Relaxed crystal structures

NiBeSi (P4/nmm), relaxed in r2SCAN:
{"group": "P4/nmm", "origin": 2, "cell": {"a": 3.123, "c": 6.49}, "sites": [["Be", "2a", 0.75, 0.25, 0], ["Ni", "2c", 0.25, 0.25, 0.2592], ["Si", "2c", 0.25, 0.25, 0.6267]]}

TiNiSi (Pnma), relaxed in PBEsol:
{"group": "Pnma", "cell": {"a": 6.092, "b": 3.626, "c": 6.952}, "sites": [["Ti", "4c", 0.0228, 0.25, 0.681], ["Ni", "4c", 0.1408, 0.25, 0.0599], ["Si", "4c", 0.7661, 0.25, 0.1222]]}

HfNiSi (Pnma), relaxed in PBEsol:
{"group": "Pnma", "cell": {"a": 6.36, "b": 3.753, "c": 7.158}, "sites": [["Hf", "4c", 0.0173, 0.25, 0.6848], ["Ni", "4c", 0.1405, 0.25, 0.0616], ["Si", "4c", 0.7726, 0.25, 0.1151]]}
